Relaxed structures from a DFT study of the reaction (O)2HfCl2* + H2O → (O)2HfCl(OH)* + HCl (co-reactant's ligand exchange; following O-H* + HfCl4 → O-HfCl3* + HCl and then O-H* + O-HfCl3* → (O)2HfCl2* + HCl; the grafted Hf is bonded to two O and one OH of the surface) on amorphous SiO2 with 4.1 OH per nm²

They can include metastable forms and reference structures, such as a clean host or a free molecule. Learned potentials proposed many of the starting structures, and made any amorphous part.

A slab (Cl2H10HfO60Si29), relaxed in r2SCAN+rVV10 with the first 34 atoms held:
102
Lattice="12.0481 0 0 -0.1842 12.0409 0 0 0 27.5" pbc="T T F"
H 6.495 8.504 6
H 1.397 2.37 6.221
H 5.891 4.253 6.189
H 11.44 11.547 6.236
O 0.269 11.59 6.618
O 0.771 2.226 6.933
O 8.161 3.645 7.092
H 10.634 4.226 7.212
Si 6.606 3.958 7.436
Si 6.571 8.685 7.449
Si 0.771 0.764 7.654
O 7.192 10.182 7.744
H 2.94 4.14 7.884
Si 9.444 3.98 8.027
O 5.941 2.668 8.148
O 7.549 7.546 8.092
O 5.076 8.57 8.086
O 2.237 0.405 8.21
O 6.488 5.182 8.481
O 9.145 0.083 8.704
O 11.695 0.874 8.784
O 9.067 5.368 8.81
O 3.884 10.753 8.875
O 9.703 2.679 8.951
Si 7.654 6.183 8.968
Si 7.948 10.878 9
Si 3.326 0.06 9.346
Si 10.2 1.178 9.301
Si 4.285 9.267 9.312
O 8.806 9.659 9.647
O 2.968 8.441 9.835
O 6.863 11.426 10.101
O 5.329 9.28 10.562
O 2.308 11.819 10.685
Si 3.008 4.293 9.338
O 2.979 5.886 9.501
O 4.474 1.169 9.667
Si 5.373 2.521 9.68
O 4.386 3.754 9.984
O 1.811 3.57 10.167
O 7.3 6.415 10.527
Si 2.839 7.031 10.601
O 6.522 2.656 10.848
O 10.378 1.083 10.897
Si 9.217 9.461 11.201
O 1.411 6.799 11.348
O 10.742 9.898 11.425
O 11.74 3.262 11.593
O 4.125 7.053 11.603
Si 1.306 3.291 11.684
O 9.003 7.947 11.684
Si 7.139 11.499 11.71
O 9.081 3.182 11.784
Si 10.471 2.328 11.932
Si 7.645 7.099 11.94
Si 4.965 8.421 11.92
O 8.009 0.878 11.961
Si 7.644 2.44 12.014
Si 2.014 0.267 12.142
O 8.222 10.374 12.091
O 1.945 1.895 12.236
O 0.351 11.725 12.327
O 6.421 8.034 12.466
O 1.704 4.548 12.664
Si 11.508 10.455 12.728
Si 1.192 6.09 12.8
O 5.928 11.407 12.789
O 4.011 9.29 12.885
O 7.909 6.085 13.158
O 0.348 9.214 13.266
O 2.758 11.622 13.278
O 10.733 1.738 13.411
O 11.724 6.086 13.426
O 7.265 2.704 13.575
O 1.996 7.098 13.801
O 10.441 11.043 13.797
Si 3.386 10.3 13.984
Si 10.395 0.496 14.405
Si 1.221 8.419 14.383
Si 5.967 11.367 14.446
O 8.802 0.648 14.664
Si 8.168 6.627 14.683
O 9.668 7.312 14.656
Si 11.121 6.684 14.827
H 8.02 10.617 14.833
Si 7.618 1.757 14.873
O 2.314 9.482 14.901
O 7.11 10.32 14.947
O 4.563 10.785 14.96
O 6.323 0.804 15.08
H 7.065 8.591 15.086
O 7.077 7.632 15.259
O 0.132 7.774 15.421
O 8.236 5.348 15.633
O 11.318 0.522 15.713
O 10.911 5.428 15.925
O 8.072 2.638 16.137
H 11.329 1.289 16.303
H 11.705 4.986 16.264
Hf 9.101 4.129 16.817
Cl 11.18 3.034 17.518
Cl 8.233 4.726 18.873

A slab (Cl2H12HfO61Si29), relaxed in r2SCAN+rVV10 with the first 34 atoms held:
105
Lattice="12.0481 0 0 -0.1842 12.0409 0 0 0 27.5" pbc="T T F"
H 6.495 8.504 6
H 1.397 2.37 6.221
H 5.891 4.253 6.189
H 11.44 11.547 6.236
O 0.269 11.59 6.618
O 0.771 2.226 6.933
O 8.161 3.645 7.092
H 10.634 4.226 7.212
Si 6.606 3.958 7.436
Si 6.571 8.685 7.449
Si 0.771 0.764 7.654
O 7.192 10.182 7.744
H 2.94 4.14 7.884
Si 9.444 3.98 8.027
O 5.941 2.668 8.148
O 7.549 7.546 8.092
O 5.076 8.57 8.086
O 2.237 0.405 8.21
O 6.488 5.182 8.481
O 9.145 0.083 8.704
O 11.695 0.874 8.784
O 9.067 5.368 8.81
O 3.884 10.753 8.875
O 9.703 2.679 8.951
Si 7.654 6.183 8.968
Si 7.948 10.878 9
Si 3.326 0.06 9.346
Si 10.2 1.178 9.301
Si 4.285 9.267 9.312
O 8.806 9.659 9.647
O 2.968 8.441 9.835
O 6.863 11.426 10.101
O 5.329 9.28 10.562
O 2.308 11.819 10.685
Si 3.009 4.29 9.33
O 2.997 5.887 9.458
O 4.473 1.165 9.661
Si 5.366 2.518 9.674
O 4.384 3.751 9.986
O 1.806 3.576 10.153
O 7.317 6.426 10.533
Si 2.848 7.017 10.571
O 6.516 2.629 10.836
O 10.333 1.086 10.903
Si 9.209 9.478 11.211
O 1.411 6.788 11.287
O 10.698 9.987 11.491
O 11.729 3.255 11.552
O 4.143 7.019 11.564
Si 1.298 3.298 11.671
O 9.001 7.967 11.713
Si 7.106 11.481 11.703
O 9.036 3.172 11.78
Si 10.446 2.352 11.919
Si 4.953 8.398 11.905
Si 7.602 2.438 12.034
Si 7.651 7.1 11.955
Si 2.014 0.273 12.146
O 7.93 0.859 12.069
O 8.198 10.373 12.1
O 1.954 1.906 12.224
O 0.337 11.777 12.374
O 6.403 8.01 12.489
O 1.694 4.562 12.636
Si 1.175 6.108 12.748
O 5.856 11.268 12.709
O 3.945 9.237 12.842
Si 11.444 10.554 12.808
O 7.927 6.071 13.163
O 11.706 6.138 13.329
O 0.253 9.297 13.345
O 2.766 11.607 13.273
O 10.705 1.806 13.406
O 7.167 2.764 13.567
O 1.964 7.148 13.731
O 10.381 11.19 13.88
Si 3.355 10.252 13.958
Si 1.162 8.427 14.376
Si 5.944 11.248 14.355
Si 10.334 0.658 14.478
H 8.042 10.485 14.568
Si 8.231 6.47 14.713
O 8.775 0.903 14.839
Si 11.215 6.534 14.849
O 9.714 7.121 14.788
O 6.227 0.707 14.897
Si 7.413 1.801 14.878
O 2.279 9.472 14.892
O 7.148 10.26 14.856
O 4.579 10.634 14.93
H 7.124 8.484 15.094
O 7.151 7.535 15.332
O 0.126 7.744 15.417
O 8.123 5.193 15.657
O 11.348 5.19 15.727
O 11.291 0.744 15.773
O 7.355 2.639 16.235
H 11.348 1.57 16.259
H 10.876 5.087 16.562
H 6.676 6.9 16.77
Hf 7.554 4.248 17.271
O 6.615 6.229 17.507
H 5.851 6.369 18.073
Cl 9.625 4.117 18.386
Cl 5.865 3.77 18.897

A slab (Cl2H12HfO61Si29), relaxed in r2SCAN+rVV10 with the first 34 atoms held:
105
Lattice="12.0481 0 0 -0.1842 12.0409 0 0 0 27.5" pbc="T T F"
H 6.495 8.504 6
H 1.397 2.37 6.221
H 5.891 4.253 6.189
H 11.44 11.547 6.236
O 0.269 11.59 6.618
O 0.771 2.226 6.933
O 8.161 3.645 7.092
H 10.634 4.226 7.212
Si 6.606 3.958 7.436
Si 6.571 8.685 7.449
Si 0.771 0.764 7.654
O 7.192 10.182 7.744
H 2.94 4.14 7.884
Si 9.444 3.98 8.027
O 5.941 2.668 8.148
O 7.549 7.546 8.092
O 5.076 8.57 8.086
O 2.237 0.405 8.21
O 6.488 5.182 8.481
O 9.145 0.083 8.704
O 11.695 0.874 8.784
O 9.067 5.368 8.81
O 3.884 10.753 8.875
O 9.703 2.679 8.951
Si 7.654 6.183 8.968
Si 7.948 10.878 9
Si 3.326 0.06 9.346
Si 10.2 1.178 9.301
Si 4.285 9.267 9.312
O 8.806 9.659 9.647
O 2.968 8.441 9.835
O 6.863 11.426 10.101
O 5.329 9.28 10.562
O 2.308 11.819 10.685
Si 3.008 4.291 9.33
O 2.996 5.887 9.459
O 4.472 1.165 9.662
Si 5.366 2.518 9.675
O 4.383 3.751 9.986
O 1.805 3.576 10.153
O 7.316 6.426 10.533
Si 2.848 7.018 10.571
O 6.515 2.63 10.836
O 10.332 1.086 10.903
Si 9.209 9.478 11.211
O 1.411 6.789 11.288
O 10.698 9.987 11.491
O 11.728 3.255 11.553
O 4.143 7.019 11.565
Si 1.297 3.299 11.671
O 9.001 7.967 11.712
Si 7.106 11.481 11.703
O 9.035 3.173 11.779
Si 10.445 2.352 11.919
Si 4.953 8.399 11.905
Si 7.602 2.438 12.034
Si 7.651 7.1 11.954
Si 2.014 0.274 12.146
O 7.929 0.859 12.068
O 8.199 10.374 12.1
O 1.955 1.907 12.223
O 0.337 11.778 12.372
O 6.403 8.01 12.489
O 1.694 4.563 12.636
Si 1.175 6.109 12.749
O 5.857 11.268 12.71
O 3.945 9.238 12.841
Si 11.445 10.554 12.807
O 7.928 6.07 13.162
O 11.706 6.138 13.33
O 0.256 9.297 13.342
O 2.765 11.607 13.273
O 10.703 1.806 13.406
O 7.17 2.763 13.568
O 1.965 7.148 13.732
O 10.385 11.189 13.882
Si 3.355 10.252 13.957
Si 1.163 8.428 14.376
Si 5.944 11.247 14.356
Si 10.335 0.658 14.479
H 8.043 10.494 14.591
Si 8.232 6.469 14.712
O 8.774 0.898 14.837
Si 11.215 6.537 14.849
O 9.713 7.124 14.786
O 6.226 0.708 14.898
Si 7.414 1.799 14.878
O 2.279 9.473 14.893
O 7.146 10.259 14.861
O 4.578 10.634 14.93
H 7.122 8.481 15.094
O 7.15 7.532 15.331
O 0.125 7.747 15.416
O 8.127 5.193 15.656
O 11.346 5.194 15.729
O 11.289 0.748 15.775
O 7.359 2.636 16.236
H 11.342 1.576 16.258
H 10.869 5.091 16.561
H 6.647 6.885 16.745
Hf 7.55 4.247 17.269
O 6.575 6.209 17.478
H 5.808 6.346 18.041
Cl 9.621 4.137 18.387
Cl 5.878 3.76 18.912

A slab (Cl2H12HfO61Si29), relaxed in r2SCAN+rVV10 with the first 34 atoms held:
105
Lattice="12.0481 0 0 -0.1842 12.0409 0 0 0 27.5" pbc="T T F"
H 6.495 8.504 6
H 1.397 2.37 6.221
H 5.891 4.253 6.189
H 11.44 11.547 6.236
O 0.269 11.59 6.618
O 0.771 2.226 6.933
O 8.161 3.645 7.092
H 10.634 4.226 7.212
Si 6.606 3.958 7.436
Si 6.571 8.685 7.449
Si 0.771 0.764 7.654
O 7.192 10.182 7.744
H 2.94 4.14 7.884
Si 9.444 3.98 8.027
O 5.941 2.668 8.148
O 7.549 7.546 8.092
O 5.076 8.57 8.086
O 2.237 0.405 8.21
O 6.488 5.182 8.481
O 9.145 0.083 8.704
O 11.695 0.874 8.784
O 9.067 5.368 8.81
O 3.884 10.753 8.875
O 9.703 2.679 8.951
Si 7.654 6.183 8.968
Si 7.948 10.878 9
Si 3.326 0.06 9.346
Si 10.2 1.178 9.301
Si 4.285 9.267 9.312
O 8.806 9.659 9.647
O 2.968 8.441 9.835
O 6.863 11.426 10.101
O 5.329 9.28 10.562
O 2.308 11.819 10.685
Si 3.008 4.291 9.33
O 2.989 5.887 9.46
O 4.471 1.167 9.661
Si 5.366 2.519 9.675
O 4.385 3.754 9.984
O 1.808 3.571 10.152
O 7.327 6.424 10.537
Si 2.845 7.018 10.573
O 6.514 2.631 10.837
O 10.336 1.086 10.903
Si 9.209 9.482 11.212
O 1.408 6.79 11.293
O 10.7 9.991 11.491
O 11.731 3.257 11.551
O 4.141 7.018 11.563
Si 1.301 3.297 11.67
O 9.005 7.972 11.718
Si 7.106 11.485 11.701
O 9.037 3.177 11.764
Si 10.445 2.356 11.912
Si 4.953 8.397 11.903
Si 7.605 2.443 12.032
Si 7.656 7.102 11.959
Si 2.017 0.274 12.147
O 7.931 0.863 12.068
O 8.199 10.378 12.098
O 1.954 1.905 12.225
O 0.341 11.775 12.38
O 6.404 8.012 12.484
O 1.697 4.561 12.635
O 5.85 11.274 12.699
Si 1.177 6.104 12.753
O 3.944 9.235 12.84
Si 11.443 10.555 12.81
O 7.936 6.091 13.182
O 11.705 6.119 13.343
O 2.772 11.608 13.272
O 10.695 1.816 13.404
O 0.244 9.295 13.354
O 7.193 2.775 13.568
O 1.957 7.149 13.736
O 10.379 11.193 13.88
Si 3.36 10.253 13.956
Si 5.94 11.269 14.345
Si 1.165 8.433 14.38
Si 10.333 0.664 14.473
H 8.06 10.598 14.612
Si 8.208 6.509 14.736
O 8.775 0.894 14.844
O 9.73 7.05 14.848
O 7.168 10.313 14.849
O 6.218 0.728 14.879
Si 7.419 1.808 14.884
Si 11.246 6.52 14.866
O 2.28 9.479 14.892
O 4.587 10.634 14.925
H 7.19 8.599 15.019
O 7.197 7.66 15.298
O 0.131 7.752 15.429
O 7.954 5.262 15.696
O 11.302 0.757 15.76
O 11.437 5.188 15.771
Cl 4.503 4.199 16.093
H 11.406 1.608 16.19
O 7.349 2.646 16.236
H 11.428 5.29 16.724
H 6.494 7.159 16.728
Hf 6.709 4.366 16.879
O 6.196 6.522 17.43
H 6.45 6.861 18.293
Cl 7.255 4.183 19.173

A slab (Cl2H12HfO61Si29), relaxed in r2SCAN+rVV10 with the first 34 atoms held:
105
Lattice="12.0481 0 0 -0.1842 12.0409 0 0 0 27.5" pbc="T T F"
H 6.495 8.504 6
H 1.397 2.37 6.221
H 5.891 4.253 6.189
H 11.44 11.547 6.236
O 0.269 11.59 6.618
O 0.771 2.226 6.933
O 8.161 3.645 7.092
H 10.634 4.226 7.212
Si 6.606 3.958 7.436
Si 6.571 8.685 7.449
Si 0.771 0.764 7.654
O 7.192 10.182 7.744
H 2.94 4.14 7.884
Si 9.444 3.98 8.027
O 5.941 2.668 8.148
O 7.549 7.546 8.092
O 5.076 8.57 8.086
O 2.237 0.405 8.21
O 6.488 5.182 8.481
O 9.145 0.083 8.704
O 11.695 0.874 8.784
O 9.067 5.368 8.81
O 3.884 10.753 8.875
O 9.703 2.679 8.951
Si 7.654 6.183 8.968
Si 7.948 10.878 9
Si 3.326 0.06 9.346
Si 10.2 1.178 9.301
Si 4.285 9.267 9.312
O 8.806 9.659 9.647
O 2.968 8.441 9.835
O 6.863 11.426 10.101
O 5.329 9.28 10.562
O 2.308 11.819 10.685
Si 3.004 4.293 9.333
O 2.981 5.889 9.471
O 4.472 1.167 9.663
Si 5.366 2.52 9.676
O 4.379 3.751 9.985
O 1.799 3.586 10.162
O 7.325 6.429 10.534
Si 2.845 7.023 10.582
O 6.517 2.64 10.835
O 10.341 1.086 10.902
Si 9.215 9.479 11.207
O 1.411 6.794 11.317
O 10.711 9.987 11.461
O 11.731 3.253 11.58
O 4.14 7.023 11.571
Si 1.3 3.3 11.679
O 9.011 7.969 11.714
Si 7.112 11.481 11.703
O 9.044 3.168 11.794
Si 10.448 2.338 11.934
Si 4.959 8.401 11.908
O 7.934 0.863 12.05
Si 7.603 2.44 12.034
Si 7.66 7.1 11.959
Si 2.027 0.282 12.145
O 8.212 10.379 12.097
O 1.968 1.914 12.226
O 0.35 11.785 12.367
O 6.41 8.012 12.486
O 1.697 4.561 12.656
O 5.869 11.268 12.714
Si 1.189 6.108 12.776
O 3.946 9.245 12.836
Si 11.461 10.552 12.775
O 7.944 6.07 13.163
O 0.287 9.289 13.284
O 2.788 11.627 13.268
O 10.712 1.78 13.417
O 11.73 6.101 13.41
O 7.166 2.754 13.568
O 1.971 7.15 13.761
O 10.401 11.164 13.855
Si 3.375 10.271 13.951
Si 1.186 8.465 14.355
Si 5.958 11.247 14.364
Si 10.324 0.62 14.478
H 8.051 10.479 14.566
Si 8.205 6.474 14.726
O 8.754 0.855 14.792
O 9.701 7.142 14.8
O 6.208 0.711 14.903
Si 7.412 1.783 14.874
Si 11.209 6.626 14.874
O 2.284 9.511 14.883
O 7.159 10.267 14.866
O 4.591 10.633 14.932
H 7.1 8.438 15.115
O 7.142 7.497 15.357
O 0.127 7.831 15.409
O 8.194 5.147 15.615
O 11.236 0.699 15.798
O 11.218 5.436 16
H -0.044 4.905 16.15
O 7.414 2.606 16.239
H 10.986 1.332 16.485
Hf 8.184 4.086 17.213
H 10.234 5.876 17.503
Cl 10.155 2.897 17.905
O 9.431 5.824 18.061
H 9.03 6.7 18.082
Cl 6.519 4.662 18.745

A slab (Cl2H10HfO60Si29), relaxed in r2SCAN+rVV10 with the first 34 atoms held:
102
Lattice="12.0481 0 0 -0.1842 12.0409 0 0 0 27.5" pbc="T T F"
H 6.495 8.504 6
H 1.397 2.37 6.221
H 5.891 4.253 6.189
H 11.44 11.547 6.236
O 0.269 11.59 6.618
O 0.771 2.226 6.933
O 8.161 3.645 7.092
H 10.634 4.226 7.212
Si 6.606 3.958 7.436
Si 6.571 8.685 7.449
Si 0.771 0.764 7.654
O 7.192 10.182 7.744
H 2.94 4.14 7.884
Si 9.444 3.98 8.027
O 5.941 2.668 8.148
O 7.549 7.546 8.092
O 5.076 8.57 8.086
O 2.237 0.405 8.21
O 6.488 5.182 8.481
O 9.145 0.083 8.704
O 11.695 0.874 8.784
O 9.067 5.368 8.81
O 3.884 10.753 8.875
O 9.703 2.679 8.951
Si 7.654 6.183 8.968
Si 7.948 10.878 9
Si 3.326 0.06 9.346
Si 10.2 1.178 9.301
Si 4.285 9.267 9.312
O 8.806 9.659 9.647
O 2.968 8.441 9.835
O 6.863 11.426 10.101
O 5.329 9.28 10.562
O 2.308 11.819 10.685
Si 3.006 4.292 9.33
O 2.993 5.888 9.457
O 4.473 1.166 9.663
Si 5.365 2.521 9.675
O 4.381 3.753 9.985
O 1.805 3.577 10.155
O 7.329 6.414 10.54
Si 2.847 7.018 10.572
O 6.512 2.642 10.841
O 10.331 1.082 10.903
Si 9.206 9.475 11.211
O 1.41 6.791 11.288
O 10.701 9.979 11.479
O 11.729 3.249 11.554
O 4.142 7.018 11.563
Si 1.297 3.299 11.673
O 9 7.967 11.716
Si 7.105 11.483 11.701
O 9.043 3.174 11.776
Si 10.448 2.346 11.919
Si 4.954 8.396 11.904
Si 7.607 2.445 12.03
Si 7.654 7.092 11.965
Si 2.014 0.276 12.144
O 7.924 0.866 12.059
O 8.204 10.382 12.1
O 1.955 1.907 12.224
O 0.336 11.776 12.364
O 6.406 8.01 12.477
O 1.683 4.565 12.637
Si 1.169 6.111 12.748
O 5.851 11.28 12.702
O 3.947 9.239 12.841
Si 11.46 10.536 12.789
O 7.934 6.087 13.195
O 11.695 6.165 13.317
O 0.281 9.285 13.316
O 2.761 11.607 13.272
O 10.703 1.792 13.405
O 7.203 2.766 13.578
O 1.969 7.138 13.735
O 10.409 11.157 13.884
Si 3.355 10.252 13.955
Si 5.931 11.264 14.349
Si 1.175 8.423 14.369
Si 10.34 0.635 14.46
H 8.037 10.536 14.538
Si 8.2 6.585 14.735
O 8.764 0.82 14.785
Si 11.209 6.562 14.838
O 9.717 7.164 14.797
O 6.201 0.731 14.887
Si 7.436 1.761 14.855
O 2.277 9.479 14.893
O 7.153 10.314 14.855
O 4.572 10.648 14.928
H 7.115 8.581 15.072
O 7.137 7.635 15.299
O 0.126 7.766 15.413
O 11.346 5.204 15.692
O 8.104 5.312 15.723
O 11.259 0.893 15.761
O 7.457 2.561 16.247
H 11.406 0.186 16.389
H 11.098 5.143 16.619
Hf 7.783 4.184 17.193
Cl 5.919 4.834 18.418
Cl 9.759 4.09 18.46

A slab (ClH11HfO61Si29), relaxed in r2SCAN+rVV10 with the first 34 atoms held:
103
Lattice="12.0481 0 0 -0.1842 12.0409 0 0 0 27.5" pbc="T T F"
H 6.495 8.504 6
H 1.397 2.37 6.221
H 5.891 4.253 6.189
H 11.44 11.547 6.236
O 0.269 11.59 6.618
O 0.771 2.226 6.933
O 8.161 3.645 7.092
H 10.634 4.226 7.212
Si 6.606 3.958 7.436
Si 6.571 8.685 7.449
Si 0.771 0.764 7.654
O 7.192 10.182 7.744
H 2.94 4.14 7.884
Si 9.444 3.98 8.027
O 5.941 2.668 8.148
O 7.549 7.546 8.092
O 5.076 8.57 8.086
O 2.237 0.405 8.21
O 6.488 5.182 8.481
O 9.145 0.083 8.704
O 11.695 0.874 8.784
O 9.067 5.368 8.81
O 3.884 10.753 8.875
O 9.703 2.679 8.951
Si 7.654 6.183 8.968
Si 7.948 10.878 9
Si 3.326 0.06 9.346
Si 10.2 1.178 9.301
Si 4.285 9.267 9.312
O 8.806 9.659 9.647
O 2.968 8.441 9.835
O 6.863 11.426 10.101
O 5.329 9.28 10.562
O 2.308 11.819 10.685
Si 3.004 4.293 9.335
O 2.979 5.887 9.491
O 4.472 1.169 9.666
Si 5.369 2.523 9.677
O 4.381 3.754 9.983
O 1.806 3.571 10.161
O 7.309 6.413 10.531
Si 2.841 7.029 10.594
O 6.516 2.665 10.84
O 10.374 1.089 10.897
Si 9.209 9.468 11.208
O 1.411 6.796 11.335
O 10.724 9.923 11.459
O 11.736 3.268 11.585
O 4.127 7.047 11.596
Si 1.303 3.291 11.678
O 9 7.954 11.691
Si 7.132 11.505 11.709
O 9.071 3.192 11.776
O 7.999 0.886 11.949
Si 10.461 2.34 11.924
Si 7.649 7.094 11.948
Si 4.965 8.415 11.917
Si 7.635 2.447 12.006
Si 2.012 0.267 12.141
O 8.213 10.381 12.098
O 1.943 1.896 12.232
O 0.35 11.729 12.334
O 6.418 8.026 12.47
O 1.708 4.547 12.657
Si 1.195 6.089 12.786
Si 11.501 10.472 12.76
O 5.917 11.407 12.782
O 4.004 9.282 12.878
O 7.918 6.084 13.169
O 0.333 9.219 13.284
O 2.756 11.617 13.277
O 10.716 1.76 13.404
O 11.727 6.085 13.406
O 7.24 2.71 13.563
O 1.998 7.099 13.786
O 10.474 11.075 13.862
Si 3.381 10.291 13.979
Si 10.374 0.539 14.423
Si 1.218 8.411 14.382
Si 5.956 11.362 14.438
O 8.767 0.65 14.624
Si 8.179 6.613 14.702
O 9.682 7.297 14.672
Si 11.133 6.659 14.821
H 8.013 10.627 14.809
Si 7.583 1.757 14.859
O 2.311 9.474 14.9
O 7.107 10.325 14.941
O 4.559 10.768 14.957
O 6.29 0.803 15.067
H 7.078 8.586 15.079
O 7.092 7.631 15.269
O 0.143 7.748 15.423
O 8.241 5.346 15.664
O 11.231 0.699 15.765
O 10.93 5.379 15.883
O 8.025 2.623 16.131
H 11.684 4.821 16.13
H 11.201 1.58 16.195
Hf 9.157 4.065 16.774
O 10.93 3.091 17
H 11.176 2.75 17.866
Cl 8.576 4.545 18.972

A slab (ClH11HfO61Si29), relaxed in r2SCAN+rVV10 with the first 34 atoms held:
103
Lattice="12.0481 0 0 -0.1842 12.0409 0 0 0 27.5" pbc="T T F"
H 6.495 8.504 6
H 1.397 2.37 6.221
H 5.891 4.253 6.189
H 11.44 11.547 6.236
O 0.269 11.59 6.618
O 0.771 2.226 6.933
O 8.161 3.645 7.092
H 10.634 4.226 7.212
Si 6.606 3.958 7.436
Si 6.571 8.685 7.449
Si 0.771 0.764 7.654
O 7.192 10.182 7.744
H 2.94 4.14 7.884
Si 9.444 3.98 8.027
O 5.941 2.668 8.148
O 7.549 7.546 8.092
O 5.076 8.57 8.086
O 2.237 0.405 8.21
O 6.488 5.182 8.481
O 9.145 0.083 8.704
O 11.695 0.874 8.784
O 9.067 5.368 8.81
O 3.884 10.753 8.875
O 9.703 2.679 8.951
Si 7.654 6.183 8.968
Si 7.948 10.878 9
Si 3.326 0.06 9.346
Si 10.2 1.178 9.301
Si 4.285 9.267 9.312
O 8.806 9.659 9.647
O 2.968 8.441 9.835
O 6.863 11.426 10.101
O 5.329 9.28 10.562
O 2.308 11.819 10.685
Si 3.007 4.296 9.34
O 2.973 5.889 9.503
O 4.474 1.169 9.669
Si 5.375 2.521 9.683
O 4.386 3.754 9.985
O 1.81 3.579 10.175
O 7.309 6.423 10.527
Si 2.839 7.032 10.608
O 10.377 1.084 10.897
O 6.524 2.65 10.854
Si 9.221 9.462 11.197
O 1.418 6.802 11.367
O 10.745 9.918 11.401
O 11.74 3.262 11.602
O 4.134 7.048 11.599
Si 1.308 3.303 11.693
O 9.013 7.952 11.687
Si 7.14 11.495 11.705
O 9.081 3.171 11.813
Si 10.475 2.325 11.937
Si 7.657 7.097 11.946
Si 4.971 8.416 11.919
O 8.009 0.87 11.966
Si 7.638 2.432 12.031
Si 2.024 0.279 12.141
O 8.234 10.379 12.094
O 1.955 1.906 12.237
O 0.356 11.746 12.337
O 6.429 8.035 12.468
O 1.699 4.555 12.677
Si 11.529 10.454 12.699
Si 1.192 6.099 12.824
O 5.925 11.382 12.774
O 4.002 9.284 12.872
O 7.93 6.076 13.151
O 0.397 9.225 13.197
O 2.776 11.637 13.273
O 10.764 1.703 13.402
O 11.734 6.11 13.463
O 7.249 2.679 13.59
O 2.005 7.109 13.82
O 10.46 11.006 13.804
Si 3.393 10.304 13.971
Si 10.378 0.474 14.368
Si 1.229 8.444 14.36
Si 5.98 11.322 14.43
H 8.018 10.442 14.585
O 8.807 0.645 14.663
Si 8.187 6.577 14.697
O 9.66 7.327 14.674
Si 7.594 1.735 14.897
Si 11.129 6.724 14.868
O 2.303 9.518 14.891
O 7.125 10.262 14.897
O 4.577 10.748 14.955
O 6.321 0.751 15.071
H 7.036 8.506 15.096
O 7.063 7.552 15.277
O 0.108 7.885 15.396
O 8.273 5.282 15.609
O 11.313 0.611 15.7
H 11.589 4.778 16.03
O 10.986 5.548 16.011
O 7.977 2.586 16.189
H 11.305 11.857 16.208
H 11.202 2.212 16.359
O 10.918 3.137 16.422
Hf 9.2 4.016 16.732
Cl 8.874 4.457 19.004

A slab (ClH11HfO61Si29), relaxed in r2SCAN+rVV10 with the first 34 atoms held:
103
Lattice="12.0481 0 0 -0.1842 12.0409 0 0 0 27.5" pbc="T T F"
H 6.495 8.504 6
H 1.397 2.37 6.221
H 5.891 4.253 6.189
H 11.44 11.547 6.236
O 0.269 11.59 6.618
O 0.771 2.226 6.933
O 8.161 3.645 7.092
H 10.634 4.226 7.212
Si 6.606 3.958 7.436
Si 6.571 8.685 7.449
Si 0.771 0.764 7.654
O 7.192 10.182 7.744
H 2.94 4.14 7.884
Si 9.444 3.98 8.027
O 5.941 2.668 8.148
O 7.549 7.546 8.092
O 5.076 8.57 8.086
O 2.237 0.405 8.21
O 6.488 5.182 8.481
O 9.145 0.083 8.704
O 11.695 0.874 8.784
O 9.067 5.368 8.81
O 3.884 10.753 8.875
O 9.703 2.679 8.951
Si 7.654 6.183 8.968
Si 7.948 10.878 9
Si 3.326 0.06 9.346
Si 10.2 1.178 9.301
Si 4.285 9.267 9.312
O 8.806 9.659 9.647
O 2.968 8.441 9.835
O 6.863 11.426 10.101
O 5.329 9.28 10.562
O 2.308 11.819 10.685
Si 3.006 4.3 9.342
O 2.976 5.893 9.508
O 4.473 1.169 9.668
Si 5.374 2.521 9.681
O 4.382 3.752 9.985
O 1.804 3.599 10.184
O 7.309 6.418 10.53
Si 2.838 7.036 10.613
O 6.526 2.656 10.847
O 10.381 1.078 10.896
Si 9.23 9.462 11.195
O 1.417 6.802 11.375
O 10.757 9.91 11.39
O 11.736 3.257 11.616
O 4.128 7.055 11.609
Si 1.303 3.309 11.698
O 9.017 7.949 11.682
Si 7.147 11.491 11.707
O 9.087 3.167 11.814
Si 10.475 2.308 11.946
Si 7.658 7.101 11.943
Si 4.972 8.422 11.921
O 8.012 0.872 11.954
Si 7.64 2.431 12.022
Si 2.026 0.286 12.14
O 8.237 10.373 12.088
O 1.959 1.916 12.237
O 0.359 11.754 12.332
O 6.429 8.035 12.468
O 1.677 4.561 12.699
Si 11.525 10.466 12.693
Si 1.188 6.113 12.836
O 5.942 11.384 12.788
O 4.009 9.298 12.872
O 7.929 6.087 13.16
O 0.403 9.237 13.19
O 2.789 11.654 13.268
O 10.764 1.698 13.415
O 11.73 6.128 13.494
O 7.244 2.683 13.577
O 2.001 7.124 13.83
O 10.438 11.011 13.767
Si 3.406 10.325 13.969
Si 10.388 0.452 14.406
Si 1.242 8.479 14.356
Si 5.991 11.336 14.444
O 8.799 0.645 14.651
Si 8.19 6.611 14.694
O 9.658 7.369 14.655
H 8.041 10.542 14.787
Si 7.599 1.742 14.884
Si 11.13 6.802 14.871
O 2.322 9.536 14.889
O 7.126 10.278 14.939
O 4.586 10.761 14.958
O 6.32 0.77 15.078
H 7.045 8.53 15.118
H 11.402 3.108 15.22
O 7.063 7.571 15.284
O 0.127 7.927 15.407
O 8.33 5.322 15.62
O 11.299 0.434 15.728
O 10.918 3.027 16.047
O 10.994 5.659 16.076
H 11.293 1.281 16.206
O 7.989 2.625 16.155
H 11.824 5.352 16.459
Hf 9.302 4.002 16.612
Cl 9.324 4.315 18.926
